Relaxed structures: R-3m NaYS2(0001) on P-3m1 La2O3(0001)

2 cells of NaYS2(0001) on 2 of La2O3(0001), with [11-20] along [11-20]; the film is strained by −0.9% and −0.9% in the plane and +0.7% along its normal. The learned potential PET-MAD placed the film on the substrate, for up to three pairs of terminations. DFT then relaxed up to 6 Å on each side of the interface, with the rest of the substrate held and the rest of the film rigid, and the same atoms of each slab alone.

The interface (12 La, 6 Na, 18 O, 12 S and 6 Y atoms), relaxed in r2SCAN+rVV10:
54
Lattice="3.9241 0 0 0 6.7967 0 0 0 50.4" pbc="T T F"
O 3.923 2.262 6.68
O 1.961 5.66 6.68
La 1.959 1.127 7.308
La 3.921 4.525 7.308
O 0.003 0.007 8.843
O 1.965 3.405 8.843
La 3.921 2.263 10.337
La 1.959 5.662 10.337
O 1.964 1.134 11.011
O 0.002 4.532 11.011
O 0 2.266 12.776
O 1.962 5.664 12.776
La 1.962 1.133 13.435
La 0 4.531 13.435
O 0 0 14.925
O 1.962 3.398 14.925
La 0 2.266 16.416
La 1.962 5.664 16.416
O 1.962 1.133 17.074
O 0 4.531 17.074
O 1.961 5.679 18.837
O 3.922 2.255 18.888
La 1.961 1.117 19.497
La 0 4.561 19.553
O 1.957 3.417 20.942
O 3.92 6.775 21.057
La 3.923 2.265 22.294
La 1.961 5.752 22.742
O 1.959 1.268 23.075
O 3.922 4.456 23.138
Na 1.957 3.125 24.733
S 1.957 5.499 26.019
S 3.919 2.051 26.11
Y 1.957 0.926 27.605
Y 3.919 4.367 27.579
S 1.956 3.223 29.104
S 3.919 6.606 29.133
Na 3.918 2.084 30.9
Na 1.956 5.482 30.9
S 1.956 0.95 32.671
S 3.918 4.348 32.671
Y 1.957 3.217 34.201
Y 3.919 6.615 34.201
S 3.919 2.084 35.73
S 1.957 5.483 35.73
Na 1.956 0.951 37.501
Na 3.918 4.35 37.501
S 1.955 3.241 39.284
S 3.917 6.592 39.281
Y 3.916 2.062 40.782
Y 1.954 5.502 40.834
S 1.957 0.956 42.31
S 3.918 4.343 42.367
Na 1.956 3.186 43.724

The strained slab of R-3m NaYS2(0001) alone (6 Na, 12 S and 6 Y atoms), relaxed in r2SCAN+rVV10:
24
Lattice="3.9241 0 0 0 6.7967 0 0 0 33.6" pbc="T T F"
Na 1.958 3.256 7.277
S 3.92 2.107 8.641
S 1.958 5.482 8.693
Y 1.959 0.932 10.164
Y 3.921 4.376 10.229
S 1.958 3.202 11.72
S 3.92 6.649 11.723
Na 3.919 2.096 13.499
Na 1.957 5.494 13.499
S 1.957 0.962 15.27
S 3.919 4.36 15.27
Y 1.958 3.229 16.8
Y 3.92 6.627 16.8
S 3.92 2.096 18.33
S 1.958 5.495 18.33
Na 1.957 0.963 20.1
Na 3.919 4.362 20.1
S 1.956 3.253 21.883
S 3.918 6.604 21.88
Y 3.917 2.074 23.381
Y 1.955 5.514 23.433
S 1.958 0.968 24.91
S 3.919 4.355 24.966
Na 1.957 3.197 26.323
